Relaxed crystal structures

ReRuB2 (P-6m2), relaxed in r2SCAN:
{"group": "P-6m2", "cell": {"a": 2.869, "c": 5.794}, "sites": [["Re", "1a", 0, 0, 0], ["Ru", "1b", 0, 0, 0.5], ["B", "2h", "1/3", "2/3", 0.2549]]}

TaWAs2 (P-6m2), relaxed in r2SCAN:
{"group": "P-6m2", "cell": {"a": 3.371, "c": 6.794}, "sites": [["Ta", "1a", 0, 0, 0], ["W", "1b", 0, 0, 0.5], ["As", "2h", "1/3", "2/3", 0.2556]]}

WReSi2 (P-6m2), relaxed in r2SCAN:
{"group": "P-6m2", "cell": {"a": 3.143, "c": 6.759}, "sites": [["W", "1a", 0, 0, 0], ["Re", "1b", 0, 0, 0.5], ["Si", "2h", "1/3", "2/3", 0.2547]]}

Re2GeSi (P-6m2), relaxed in r2SCAN:
{"group": "P-6m2", "cell": {"a": 3.207, "c": 6.62}, "sites": [["Si", "1a", 0, 0, 0], ["Ge", "1b", 0, 0, 0.5], ["Re", "2h", "1/3", "2/3", 0.2408]]}

TaMoAs2 (P-6m2), relaxed in r2SCAN:
{"group": "P-6m2", "cell": {"a": 3.375, "c": 6.789}, "sites": [["Ta", "1a", 0, 0, 0], ["Mo", "1b", 0, 0, 0.5], ["As", "2h", "1/3", "2/3", 0.2557]]}

Mo2SiAs (P-6m2), relaxed in r2SCAN:
{"group": "P-6m2", "cell": {"a": 3.251, "c": 6.753}, "sites": [["Si", "1a", 0, 0, 0], ["As", "1b", 0, 0, 0.5], ["Mo", "2h", "1/3", "2/3", 0.2465]]}

Mo2GeAs (P-6m2), relaxed in r2SCAN:
{"group": "P-6m2", "cell": {"a": 3.292, "c": 6.82}, "sites": [["Ge", "1a", 0, 0, 0], ["As", "1b", 0, 0, 0.5], ["Mo", "2h", "1/3", "2/3", 0.2535]]}

Mo2GeSi (P-6m2), relaxed in r2SCAN:
{"group": "P-6m2", "cell": {"a": 3.161, "c": 7.071}, "sites": [["Si", "1a", 0, 0, 0], ["Ge", "1b", 0, 0, 0.5], ["Mo", "2h", "1/3", "2/3", 0.2415]]}

Mo2SiAs (P-6m2), relaxed in PBEsol:
{"group": "P-6m2", "cell": {"a": 3.217, "c": 6.762}, "sites": [["Si", "1a", 0, 0, 0], ["As", "1b", 0, 0, 0.5], ["Mo", "2h", "1/3", "2/3", 0.2467]]}

TiWAs2 (P-6m2), relaxed in PBEsol:
{"group": "P-6m2", "cell": {"a": 3.287, "c": 6.853}, "sites": [["Ti", "1a", 0, 0, 0], ["W", "1b", 0, 0, 0.5], ["As", "2h", "1/3", "2/3", 0.2535]]}

W2SiAs (P-6m2), relaxed in r2SCAN:
{"group": "P-6m2", "cell": {"a": 3.262, "c": 6.736}, "sites": [["Si", "1a", 0, 0, 0], ["As", "1b", 0, 0, 0.5], ["W", "2h", "1/3", "2/3", 0.2447]]}

MoReSi2 (P-6m2), relaxed in r2SCAN:
{"group": "P-6m2", "cell": {"a": 3.14, "c": 6.752}, "sites": [["Mo", "1a", 0, 0, 0], ["Re", "1b", 0, 0, 0.5], ["Si", "2h", "1/3", "2/3", 0.2531]]}

MoReSi2 (P21), relaxed in r2SCAN:
{"group": "P2_1", "cell": {"a": 4.805, "b": 4.814, "c": 4.804, "beta": 89.52}, "sites": [["Mo", "2a", 0.1348, 0.137, 0.8866], ["Re", "2a", 0.3621, 0.8657, 0.3843], ["Si", "2a", 0.8421, 0.8492, 0.597], ["Si", "2a", 0.6514, 0.1542, 0.0984]]}

MoReSi2 (P4mm), relaxed in r2SCAN:
{"group": "P4mm", "cell": {"a": 3.128, "c": 5.547}, "sites": [["Mo", "1a", 0, 0, 0], ["Si", "1b", 0.5, 0.5, 0.2205], ["Si", "1a", 0, 0, 0.4699], ["Re", "1b", 0.5, 0.5, 0.6822]]}
